Relaxed structures: amorphous SiO2/HfO2 with an oxide layer of 75% V and 25% Ra

Each slab has the added oxide between SiO2 below and HfO2 above. Learned potentials melted, quenched and relaxed it. DFT then relaxed only its middle, for up to 12 steps.

A slab (Hf24O113Ra2Si24V6), relaxed in r2SCAN:
169
Lattice="10.5 0 0 0 10.5 0 0 0 30" pbc="T T F"
O 4.412 6.795 5.259
O 7.144 5.593 5.36
O 6.762 8.245 5.399
O 9.366 8.758 5.407
O 7.743 0.365 5.593
O 1.712 7.989 5.589
O 9.973 4.476 5.842
O 1.966 5.513 5.795
Si 6.051 6.814 5.774
Si 2.872 6.86 5.98
Si 7.913 9.271 5.988
O 7.751 3.126 6.138
Si 8.308 4.665 6.164
Si 0.274 8.526 6.227
O 5.55 1.588 6.269
Si 7.18 1.645 6.468
Si 0.908 4.649 6.701
O 0.64 10.018 6.718
O 3.124 0.401 6.819
O 1.903 3.441 7.224
Si 4.538 0.977 7.387
O 5.881 6.712 7.386
O 10.245 7.582 7.427
O 8.402 5.485 7.561
O 3.268 7.054 7.557
O 7.734 9.245 7.636
Si 1.796 0.036 7.689
O 4.245 4.676 7.762
O 7.498 1.3 8.046
O 0.429 5.288 8.133
Si 4.544 6.226 8.144
Si 3.195 3.532 8.236
Si 9.655 6.299 8.212
O 5.365 10.351 8.237
O 4.045 2.17 8.345
O 1.057 1.199 8.584
Si 6.973 10.341 8.595
O 2.264 9.379 8.735
O 2.936 4.101 9.71
O 4.855 6.159 9.701
O 9.111 6.594 9.666
Si 0.814 1.44 10.226
O 7.143 10.28 10.182
Si 1.724 9.11 10.278
O 5.473 8.412 10.53
O 0.217 8.551 10.497
O 9.752 1.759 10.6
O 1.597 0.151 10.886
Si 5.584 6.848 10.948
O 1.407 2.737 11.019
O 8.85 4.336 11.052
Si 8.651 5.949 11.074
O 2.66 8.007 11.07
O 4.787 0.489 11.241
Si 2.558 3.836 11.227
Si 5.946 9.797 11.158
O 7.07 6.322 11.266
Si 9.134 2.848 11.688
O 2.317 5.303 11.9
Si 10.081 8.32 12.006
O 3.676 2.979 12.122
O 9.598 6.755 12.12
O 7.708 2.181 12.169
O 4.6 6.555 12.192
Si 2.983 6.806 12.177
O 8.774 9.258 12.177
V 4.25 1.4 12.623
O 6.289 9.534 12.694
O 9.999 3.065 13.041
O 0.634 8.822 13.099
O 3.153 0.424 13.438
Si 7.752 9.403 13.419
O 5.616 1.651 13.614
Si 7.29 1.787 13.693
O 2.643 7.33 13.651
O 7.892 0.352 14.147
O 7.801 8.12 14.344
Hf 2.179 9.271 14.293
V 9.382 3.747 14.648
O 7.71 2.903 14.749
O 9.026 5.321 14.744
O 6.266 6.17 15.475
O 3.508 8.787 15.701
O 0.966 9.963 15.714
Ra 3.568 5.949 15.911
V 7.214 7.427 15.929
O 10.181 3.337 15.986
O 4.77 3.398 15.966
O 9.173 8.675 16.41
O 6.118 8.589 16.49
O 3.619 0.997 16.725
V 0.157 8.991 16.911
O 1.11 7.573 17.082
V 3.894 2.684 17.169
O 2.494 3.752 17.159
Hf 4.421 9.717 17.183
Ra 7.228 4.065 17.349
O 7.857 6.779 17.46
O 6.036 0.48 17.857
O 5.035 2.908 18.506
O 2.759 9.362 18.634
O 0.106 9.559 18.658
O 7.978 1.892 18.82
O 2.904 5.828 18.762
O 5.652 5.905 18.815
O 5.162 8.777 18.833
O 0.373 5.677 18.925
O 0.327 2.225 18.98
O 2.792 2.152 19.015
Hf 6.777 7.536 19.048
O 7.802 9.445 19.029
Hf 1.672 3.977 19.091
Hf 1.657 7.344 19.117
V 7.023 0.547 19.226
Hf 1.659 0.552 19.339
O 8.458 4.146 20.048
O 8.409 7.354 20.284
Hf 4.326 2.396 20.408
Hf 9.395 2.358 20.369
Hf 4.403 5.691 20.354
Hf 9.402 9.303 20.418
Hf 9.586 5.679 20.454
Hf 4.14 9.144 20.501
O 5.771 0.661 20.589
O 3.07 4.063 20.559
O 3.084 7.491 20.615
O 3.179 0.438 20.714
O 8.437 0.537 20.789
O 0.417 7.63 20.757
O 0.455 0.347 20.887
O 0.398 3.983 20.893
O 5.558 3.999 20.931
O 5.687 7.523 20.914
O 4.536 2.262 22.533
O 9.79 2.261 22.509
O 4.535 5.761 22.532
O 9.788 5.76 22.509
O 4.535 9.261 22.533
O 9.788 9.26 22.509
O 1.818 2.254 22.718
O 7.063 2.263 22.717
O 1.816 5.756 22.716
O 7.062 5.761 22.717
O 1.817 9.256 22.719
O 7.06 9.262 22.719
Hf 0.703 0.505 22.997
Hf 5.947 0.512 23.014
Hf 0.703 4.005 22.994
Hf 5.947 4.011 23.015
Hf 0.702 7.506 22.994
Hf 5.947 7.51 23.015
Hf 3.283 2.255 24.116
Hf 8.54 2.26 24.097
Hf 3.282 5.755 24.114
Hf 8.54 5.759 24.097
Hf 3.283 9.255 24.116
Hf 8.539 9.26 24.097
O 2.135 0.505 24.537
O 4.578 0.509 24.489
O 7.392 0.513 24.532
O 9.83 0.51 24.465
O 2.135 4.005 24.532
O 4.578 4.009 24.49
O 7.393 4.012 24.533
O 9.833 4.007 24.465
O 2.135 7.505 24.532
O 4.578 7.507 24.489
O 7.393 7.51 24.531
O 9.832 7.511 24.464

A slab (Hf24O113Ra2Si24V6), relaxed in r2SCAN:
169
Lattice="10.5 0 0 0 10.5 0 0 0 30" pbc="T T F"
O 4.008 6.889 5.262
O 0.987 2.714 5.4
O 1.86 5.415 5.388
O 1.375 8.033 5.446
O 0.278 0.039 5.592
O 5.607 4.732 5.632
O 6.736 7.254 5.646
O 9.162 8.438 5.8
Si 2.464 6.873 5.858
O 5.872 1.86 5.983
Si 0.933 4.253 6.021
Si 5.41 6.345 5.956
O 9.908 4.815 6.127
Si 0.179 8.973 6.099
O 6.916 9.828 6.245
Si 1.073 1.298 6.251
Si 6.163 3.413 6.449
Si 7.649 8.38 6.437
O 2.594 0.757 6.473
O 7.766 3.491 6.468
Si 6.219 0.589 6.98
Si 8.824 4.387 7.267
O 2.664 7.051 7.478
O 1.383 4.031 7.551
O 5.21 6.527 7.554
O 4.829 0.07 7.676
O 0.377 8.959 7.697
O 0.527 1.597 7.781
Si 3.307 0.58 7.928
O 8.032 5.595 7.947
O 5.564 3.476 7.95
O 7.77 8.082 8.048
O 7.292 1.156 8.092
Si 3.836 6.4 8.405
Si 0.557 3.048 8.53
O 9.531 3.603 8.508
O 3.46 4.846 8.528
O 3.392 2.081 8.55
Si 4.21 3.451 8.814
Si 8.158 6.828 8.948
O 2.446 10.055 8.89
Si 1.116 9.166 9.114
O 9.62 6.807 9.594
Si 7.513 1.361 9.757
O 4.302 6.896 9.879
O 1.472 7.769 9.9
O 1.077 3.142 10.027
O 9.097 1.396 10.13
O 7.087 6.775 10.109
O 0.036 9.834 10.082
O 4.429 3.386 10.386
O 6.843 0.026 10.511
O 6.912 2.761 10.459
Si 0.308 6.934 10.672
Si 5.649 6.769 10.792
Si 10.055 0.465 11.118
O 0.817 5.479 11.134
Si 5.725 3.623 11.273
Si 0.999 3.92 11.461
O 5.758 5.272 11.515
O 5.638 8.237 11.56
O 1.138 0.97 11.665
Si 6.094 9.803 11.763
O 10.282 7.701 11.993
O 4.948 0.318 12.257
O 2.341 3.507 12.283
O 9.282 0.148 12.427
O 0.021 3.135 12.515
O 5.545 2.897 12.699
V 1.599 1.958 12.984
O 6.988 9.64 13.17
Si 4.869 1.536 13.391
O 3.221 1.593 13.517
O 8.166 7.205 13.538
Si 9.816 7.469 13.512
Ra 8.36 2.025 13.976
O 10.492 6.136 14.088
V 6.915 8.242 14.179
O 5.316 7.653 14.312
O 0.732 1.15 14.384
O 10.171 8.756 14.435
O 2.334 9.332 14.607
O 5.68 1.33 14.715
V 0.81 9.972 15.054
Hf 3.783 8.252 15.534
O 9.017 4.213 15.581
V 10.291 5.244 15.644
O 7.373 8.582 15.743
O 1.244 4.383 15.915
O 8.898 0.257 16.014
O 3.71 3.916 15.988
O 3.049 6.551 16.273
O 4.636 9.344 16.723
O 0.821 9.949 16.677
V 2.812 4.916 16.867
O 10.175 6.39 16.884
V 8.032 9.775 16.98
Ra 5.737 2.747 17.304
O 6.838 0.23 17.684
O 8.998 8.981 18.196
O 3.954 4.997 18.34
O 1.555 4.507 18.39
O 6.718 4.99 18.453
O 4.257 0.965 18.613
O 1.467 1.252 18.609
O 6.583 8.043 18.56
O 9.423 1.221 18.68
O 9.505 4.519 18.801
O 3.988 7.984 18.783
O 1.049 8.12 18.758
Hf 5.198 9.704 18.787
Hf 0.251 6.238 18.899
Hf 0.302 10.058 18.909
Hf 0.218 2.846 19.091
Hf 5.485 6.416 19.085
O 7.006 2.754 19.849
Hf 7.905 4.572 20.039
Hf 2.955 1.195 20.116
Hf 7.962 8.229 20.133
Hf 8.065 1.146 20.2
Hf 2.926 4.542 20.171
Hf 2.619 8.116 20.214
O 6.845 10.001 20.191
O 1.672 6.232 20.344
O 9.415 6.661 20.334
O 1.685 9.958 20.363
O 1.624 2.942 20.474
O 6.896 6.432 20.543
O 4.135 2.925 20.601
O 4.152 9.822 20.605
O 9.46 9.828 20.572
O 9.432 2.822 20.68
O 4.201 6.236 20.667
O 3.023 1.127 22.272
O 8.274 1.13 22.261
O 3.023 4.626 22.273
O 8.277 4.632 22.258
O 3.019 8.134 22.273
O 8.273 8.14 22.258
O 0.305 1.131 22.464
O 5.551 1.128 22.466
O 0.306 4.628 22.46
O 5.551 4.631 22.459
O 0.303 8.132 22.465
O 5.549 8.131 22.46
Hf 9.691 2.879 22.743
Hf 9.692 6.38 22.742
Hf 9.689 9.883 22.746
Hf 4.438 2.879 22.753
Hf 4.437 6.38 22.753
Hf 4.435 9.88 22.756
Hf 7.029 1.129 23.849
Hf 7.028 4.631 23.843
Hf 7.026 8.131 23.845
Hf 1.775 1.127 23.858
Hf 1.774 4.625 23.856
Hf 1.773 8.129 23.859
O 3.071 2.875 24.229
O 8.322 2.881 24.214
O 3.072 6.378 24.229
O 8.324 6.383 24.211
O 3.071 9.879 24.234
O 8.322 9.883 24.221
O 0.627 2.88 24.28
O 5.882 2.883 24.274
O 0.63 6.377 24.274
O 5.883 6.382 24.273
O 0.627 9.881 24.28
O 5.881 9.878 24.278

A slab (Hf24O113Ra2Si24V6), relaxed in r2SCAN:
169
Lattice="10.5 0 0 0 10.5 0 0 0 30" pbc="T T F"
O 7.545 0.778 5.213
O 10.329 0.141 5.33
O 1.851 8.677 5.441
O 4.796 1.503 5.557
O 2.276 0.732 5.707
O 6.737 3.185 5.725
O 2.401 5.958 5.659
Si 8.825 0.057 5.942
O 4.416 7.71 5.942
O 8.548 8.969 5.937
Si 6.364 1.635 5.97
Si 1.202 10.078 6.035
O 6.147 5.694 6.137
Si 2.773 7.508 6.095
O 2.776 3.269 6.217
Si 3.366 1.736 6.324
Si 2.027 4.667 6.627
O 0.393 4.509 6.673
Si 6.69 4.343 6.838
O 9.346 6.672 6.878
Si 5.548 6.995 6.899
Si 8.456 7.984 7.203
O 8.212 4.478 7.381
O 6.854 7.806 7.411
O 8.913 0.657 7.474
Si 9.656 5.201 7.489
O 6.475 1.238 7.553
O 0.888 9.844 7.625
O 2.497 7.604 7.694
O 3.584 1.217 7.84
O 5.593 3.934 7.98
O 2.55 5.073 8.115
O 4.798 6.534 8.259
Si 7.773 1.135 8.536
O 9.142 8.653 8.507
Si 3.217 6.475 8.605
Si 0.05 9.358 8.927
O 10.115 5.268 9.036
O 8.249 2.545 9.202
Si 3.512 1.53 9.41
O 2.312 2.638 9.52
Si 5.293 3.776 9.567
O 7.375 0.245 9.84
O 4.96 2.19 9.807
O 0.856 8.278 9.849
O 10.254 0.084 9.942
O 3.14 6.917 10.125
O 3.973 4.46 10.226
O 6.629 4.369 10.27
O 3.124 0.49 10.624
Si 7.869 3.367 10.565
Si 10.321 5.106 10.623
Si 2.611 3.682 10.727
O 1.334 4.622 10.959
O 9.178 4.094 11.15
Si 7.371 0.724 11.411
O 10.154 6.517 11.386
Si 0.617 7.815 11.397
Si 10.229 0.044 11.577
O 7.232 2.317 11.601
Si 3.428 7.145 11.673
Si 2.495 1.129 12.033
O 2.891 2.728 12.037
O 4.447 8.356 12.006
O 8.776 0.409 12.11
O 0.876 1.062 12.051
O 6.133 0.025 12.161
O 1.963 7.508 12.247
O 10.449 9.054 12.157
O 4.019 5.825 12.392
V 5.557 9.179 13.102
O 2.993 0.327 13.329
O 6.771 8.264 13.553
V 4.309 5.604 14.127
O 5.449 4.515 14.491
O 4.898 9.804 14.626
O 2.835 5.245 14.918
O 4.407 7.142 14.918
Si 3.308 10.303 14.862
O 7.9 1.061 15.073
O 0.803 6.824 15.127
O 2.55 8.872 15.221
O 8.401 5.728 15.321
V 2.53 7.113 15.545
V 9.685 6.776 15.834
O 3.215 0.873 15.997
O 9.083 8.244 16.084
O 7.659 3.401 16.541
V 7.975 1.534 16.594
Ra 4.463 3.06 16.574
Ra 6.38 8.708 16.711
V 7.938 4.994 17.021
O 2.712 6.818 17.12
O 9.449 0.951 17.214
O 6.474 5.78 17.211
O 6.457 0.912 17.257
O 9.657 5.883 17.354
O 8.085 4.703 18.882
O 1.107 2.067 19.021
O 4.48 2.066 19.028
O 4.485 4.802 19.044
O 4.617 7.328 19.008
O 8.012 2.045 19.093
O 1.095 4.867 19.142
O 8 7.223 19.11
O 1.011 7.336 19.094
O 7.925 9.993 19.089
O 1.085 10.096 19.097
O 4.539 10.065 19.07
Hf 9.84 0.884 19.286
Hf 6.281 0.872 19.412
Hf 6.232 6.141 19.445
Hf 2.773 6.185 19.384
Hf 2.768 0.853 19.452
Hf 9.868 6.176 19.466
Hf 8.051 3.414 20.596
Hf 1.059 3.458 20.573
Hf 4.506 3.47 20.597
Hf 4.555 8.731 20.594
Hf 8.027 8.709 20.609
Hf 1.018 8.753 20.591
O 9.813 2.345 20.779
O 6.258 2.356 20.846
O 2.809 7.61 20.808
O 2.79 2.323 20.881
O 6.262 7.583 20.89
O 9.786 7.613 20.889
O 2.823 4.891 21.044
O 6.331 4.861 21.002
O 9.725 4.861 21.021
O 9.772 10.132 20.992
O 2.797 10.128 21.061
O 6.263 10.116 21.067
O 1.034 3.728 22.73
O 4.535 3.728 22.727
O 8.037 3.73 22.725
O 1.027 8.98 22.722
O 4.536 8.978 22.722
O 8.046 8.98 22.722
O 1.034 1.007 22.916
O 4.535 1.003 22.918
O 8.037 1.006 22.913
O 1.033 6.254 22.918
O 4.534 6.253 22.919
O 8.035 6.256 22.914
Hf 2.782 5.139 23.212
Hf 6.285 5.14 23.209
Hf 9.783 5.137 23.21
Hf 2.782 10.393 23.205
Hf 6.288 10.391 23.204
Hf 9.785 10.388 23.207
Hf 1.034 2.473 24.311
Hf 4.536 2.475 24.309
Hf 8.037 2.473 24.307
Hf 1.032 7.727 24.306
Hf 4.535 7.726 24.305
Hf 8.037 7.726 24.305
O 2.784 1.327 24.733
O 6.286 1.326 24.732
O 9.785 1.323 24.735
O 2.785 3.768 24.685
O 6.287 3.768 24.68
O 9.781 3.765 24.683
O 2.783 6.579 24.734
O 6.285 6.578 24.732
O 9.782 6.574 24.734
O 2.781 9.019 24.673
O 6.287 9.018 24.674
O 9.786 9.017 24.685

A slab (Hf24O113Ra2Si24V6), relaxed in r2SCAN:
169
Lattice="10.5 0 0 0 10.5 0 0 0 30" pbc="T T F"
O 3.939 5.173 5.245
O 6.318 6.711 5.222
O 8.316 8.392 5.401
O 9.181 1.003 5.542
O 1.421 1.264 5.476
O 1.202 4.577 5.54
O 3.978 0.631 5.677
O 8.992 4.563 5.739
O 10.44 6.802 5.748
O 5.67 9.144 5.709
O 0.269 9.429 5.677
O 6.534 1.057 5.901
Si 5.37 5.598 5.914
Si 6.825 8.054 5.983
Si 0.126 0.5 6.06
O 6.305 4.277 6.07
Si 2.709 4.539 6.133
Si 9.786 8.22 6.107
Si 10.389 5.257 6.221
Si 2.78 1.459 6.345
Si 5.329 0.082 6.351
O 3.137 3.019 6.43
Si 7.97 1.132 6.624
Si 7.769 4.099 6.729
O 8.038 2.604 7.259
O 4.993 6.322 7.314
O 2.613 5.385 7.517
O 7.034 8.044 7.612
O 0.086 0.824 7.672
O 9.595 8.329 7.722
O 8.042 10.459 7.736
O 2.591 0.856 7.846
O 10.423 5.112 7.856
O 5.168 0.045 7.974
O 7.86 4.992 8.078
Si 8.206 8.943 8.301
Si 3.793 6.082 8.358
Si 1.27 0.757 8.773
Si 9.235 4.966 8.948
O 3.3 7.439 9.08
O 4.391 5.071 9.461
Si 5.1 0.27 9.569
O 1.144 9.859 9.572
O 9.405 3.623 9.849
O 1.306 1.93 9.884
O 8.16 8.881 9.893
O 9.119 6.175 10.023
O 6.605 0.591 10.091
O 4.295 1.617 10.07
O 4.517 9.422 10.306
Si 3.661 8.047 10.552
Si 5.077 5.384 10.89
O 6.668 5.62 10.854
Si 1.101 9.489 11.156
Si 8.159 5.996 11.335
Si 9.261 3.312 11.444
O 4.432 6.835 11.354
O 2.308 8.426 11.381
Si 1.437 1.903 11.511
Si 4.429 2.394 11.521
Si 8.543 8.867 11.466
Si 7.04 0.98 11.606
O 8.154 2.149 11.643
O 4.865 3.959 11.647
O 10.154 8.948 11.606
O 1.329 0.359 11.995
O 0.198 2.815 12.04
O 2.882 2.416 12.062
O 8.129 7.423 12.105
O 8.766 4.709 12.154
O 7.741 10.106 12.186
O 5.632 1.535 12.288
O 3.28 5.349 13.926
O 0.664 4.78 14.378
V 2.315 4.435 14.779
O 7.397 2.235 14.974
O 3.075 2.787 15.024
O 9.825 7.521 15.012
O 8.194 4.961 15.407
O 0.504 1.791 15.621
Hf 10.027 5.546 15.835
O 8.552 9.726 15.758
V 7.154 3.657 15.852
O 5.539 4.217 15.91
O 6.081 9.504 16.243
V 9.618 8.524 16.336
V 3.669 1.925 16.432
O 2.31 5.11 16.434
Hf 7.361 0.737 16.511
O 5.265 1.428 16.473
O 0.545 9.539 16.564
O 2.663 0.607 16.811
O 5.022 6.996 16.823
V 0.607 0.964 16.953
O 10.235 4.118 17.198
Hf 4.384 5.126 17.336
V 6.18 8.244 17.316
O 7.564 3.008 17.397
O 10.203 6.967 17.402
O 9.43 0.868 17.486
O 7.888 7.992 17.538
O 3.493 3.12 17.694
Ra 2.695 8.466 17.91
O 7.154 0.572 18.409
O 1.14 2.06 18.351
Hf 1.399 4.132 18.402
O 7.877 5.543 18.695
O 5.404 8.786 18.747
O 2.86 5.562 18.802
O 5.423 4.955 18.88
Hf 8.751 3.826 18.976
O 9.897 8.971 19.184
Hf 9.132 6.951 19.348
Hf 8.842 0.202 19.537
O 10.321 5.059 19.507
Ra 5.292 1.944 19.882
O 9.632 2.128 19.912
O 1.866 10.46 19.995
O 1.901 3.58 20.382
Hf 1.021 1.665 20.535
O 7.475 3.736 20.528
O 7.311 7.205 20.486
O 2.137 7.395 20.52
Hf 6.342 5.388 20.606
O 7.463 10.076 20.721
Hf 2.997 5.543 20.841
Hf 0.802 8.825 20.805
Hf 5.949 8.854 20.775
O 4.697 6.894 21.142
O 10.166 0.122 21.238
O 4.554 4.168 21.181
O 9.962 7.301 21.169
O 4.694 10.327 21.212
O 0.781 1.88 22.829
O 6.031 1.881 22.831
O 0.781 5.389 22.827
O 6.031 5.386 22.831
O 0.783 8.887 22.828
O 6.032 8.887 22.831
O 3.504 1.89 23.024
O 8.753 1.891 23.024
O 3.504 5.389 23.025
O 8.753 5.39 23.023
O 3.504 8.889 23.024
O 8.755 8.888 23.024
Hf 4.62 0.139 23.314
Hf 9.87 0.14 23.312
Hf 4.618 3.64 23.317
Hf 9.867 3.641 23.314
Hf 4.619 7.141 23.314
Hf 9.87 7.14 23.312
Hf 2.033 1.887 24.413
Hf 7.284 1.887 24.415
Hf 2.033 5.389 24.413
Hf 7.284 5.389 24.415
Hf 2.033 8.888 24.413
Hf 7.285 8.888 24.414
O 0.74 0.139 24.785
O 3.181 0.139 24.837
O 5.991 0.14 24.787
O 8.432 0.138 24.837
O 0.741 3.641 24.783
O 3.181 3.639 24.841
O 5.991 3.639 24.788
O 8.432 3.64 24.84
O 0.74 7.141 24.785
O 3.181 7.138 24.838
O 5.991 7.143 24.787
O 8.433 7.137 24.839

A slab (Hf24O113Ra2Si24V6), relaxed in r2SCAN:
169
Lattice="10.5 0 0 0 10.5 0 0 0 30" pbc="T T F"
O 1.486 5.811 5.139
O 1.448 0.438 5.432
O 2.027 2.975 5.395
O 0.643 8.482 5.495
O 9.312 0.175 5.813
O 3.98 1.221 5.81
O 10.128 4.132 5.891
Si 1.259 4.335 5.852
O 6.756 0.891 5.976
Si 1.515 7.2 6.048
Si 2.407 1.551 6.128
O 5.111 9.277 6.056
Si 0.287 9.986 6.054
O 3.102 7.544 6.261
Si 5.26 0.381 6.381
Si 8.188 0.898 6.787
Si 4.492 8.036 6.939
O 8.543 2.497 7.114
Si 9.067 4.085 7.147
O 7.865 5.227 7.068
O 5.612 6.841 7.135
O 1.867 4.511 7.355
O 0.76 6.857 7.454
O 0.387 9.993 7.678
O 2.063 1.444 7.759
Si 6.961 6.324 7.934
O 5.217 0.581 7.981
O 8.077 10.421 8.133
Si 0.943 5.465 8.275
O 10.018 4.666 8.398
O 7.754 7.709 8.366
O 4.125 8.691 8.396
Si 0.948 0.635 8.679
Si 7.741 9.146 9.048
Si 4.861 9.972 9.089
O 10.272 1.699 9.309
O 6.633 5.623 9.377
O 1.556 5.886 9.697
O 6.27 9.397 9.664
O 1.507 10.288 9.949
O 8.089 3.579 9.966
O 8.902 9.111 10.179
Si 9.038 2.292 10.307
O 3.991 10.409 10.318
O 8.05 1.04 10.614
Si 7.103 4.715 10.646
Si 2.668 9.695 10.928
Si 2.317 6.427 11.02
O 2.654 8.049 10.967
O 3.551 5.368 11.208
O 5.798 4.066 11.344
Si 8.633 10.201 11.334
O 9.572 2.693 11.801
O 1.436 1.99 11.855
O 3.864 2.569 11.91
O 7.757 5.577 11.894
Si 4.319 4.139 11.978
O 9.989 0.107 12.117
O 1.329 6.216 12.286
O 7.55 9.555 12.289
O 2.769 10.427 12.392
Si 0.027 1.593 12.5
Si 2.797 1.556 12.602
Si 7.904 5.957 13.48
O 4.159 4.559 13.555
V 0.699 5.621 13.807
Si 7.308 9.09 13.799
O 9.482 5.943 13.873
O 7.389 7.452 13.855
O 0.941 3.922 14.009
O 0.198 1.552 14.111
O 5.794 9.565 14.107
O 2.694 1.907 14.193
O 7.184 4.931 14.548
O 8.371 9.854 14.746
O 8.471 2.615 14.796
Si 1.383 2.621 14.973
O 1.43 6.328 15.035
O 3.241 8.848 15.047
V 4.115 4.035 15.247
O 5.47 2.958 15.399
V 4.726 9.286 15.477
V 7.241 3.432 15.602
Hf 9.307 0.806 15.715
O 2.526 3.536 15.997
O 4.552 5.285 16.11
O 0.466 10.12 16.076
O 0.457 2.385 16.339
O 5.336 8.054 16.404
O 7.086 1.399 16.482
O 4.617 0.207 16.582
O 10.246 7.733 16.976
O 7.682 3.908 17.164
Ra 2.855 7.17 17.282
V 0.019 9.258 17.492
O 9.037 10.427 17.468
V 5.949 0.768 17.61
Ra 7.608 7.033 17.569
Hf 1.342 3.403 18.007
O 6.616 9.851 18.187
O 2.658 4.783 18.405
O 10.206 4.396 18.59
O 1.45 9.243 18.581
O 4.614 1.359 18.863
O 1.807 1.746 18.995
O 7.037 1.775 18.986
O 9.597 1.779 19.224
O 4.061 8.922 19.155
O 9.508 8.882 19.234
Hf 8.306 3.425 19.258
Hf 2.989 0.064 19.43
O 5.05 5.291 19.363
Hf 8.344 0.092 19.506
O 8.205 5.39 19.757
O 1.462 6.691 20.241
O 6.751 7.511 20.166
Hf 3.211 5.115 20.3
O 1.442 3.839 20.521
Hf 10.358 5.324 20.529
Hf 5.603 1.862 20.629
Hf 0.445 8.579 20.613
Hf 5.374 8.792 20.643
Hf 0.492 1.81 20.703
O 6.813 3.516 20.727
O 6.689 10.476 20.737
Hf 6.326 5.588 20.752
O 1.521 10.446 20.847
O 4.164 0.178 21.13
O 4.14 3.466 21.13
O 9.496 3.471 21.116
O 9.525 0.132 21.156
O 4.29 6.92 21.188
O 9.622 7.116 21.208
O 0.206 1.804 22.762
O 5.46 1.794 22.774
O 0.208 5.301 22.765
O 5.463 5.297 22.771
O 0.211 8.798 22.766
O 5.464 8.789 22.777
O 2.933 1.789 22.958
O 8.179 1.804 22.965
O 2.933 5.289 22.959
O 8.181 5.306 22.97
O 2.937 8.788 22.965
O 8.182 8.801 22.969
Hf 9.294 0.053 23.249
Hf 4.05 0.04 23.256
Hf 4.049 3.541 23.251
Hf 9.295 3.554 23.25
Hf 4.051 7.037 23.255
Hf 9.297 7.053 23.255
Hf 1.459 1.792 24.346
Hf 1.461 5.29 24.349
Hf 6.711 1.799 24.359
Hf 6.71 5.299 24.361
Hf 1.462 8.79 24.35
Hf 6.712 8.797 24.363
O 5.413 0.046 24.735
O 0.164 0.053 24.72
O 0.167 3.549 24.722
O 5.416 3.549 24.728
O 0.165 7.048 24.728
O 5.413 7.041 24.736
O 2.604 0.039 24.773
O 7.856 0.051 24.778
O 2.609 3.538 24.772
O 7.859 3.55 24.781
O 2.606 7.037 24.773
O 7.859 7.053 24.787
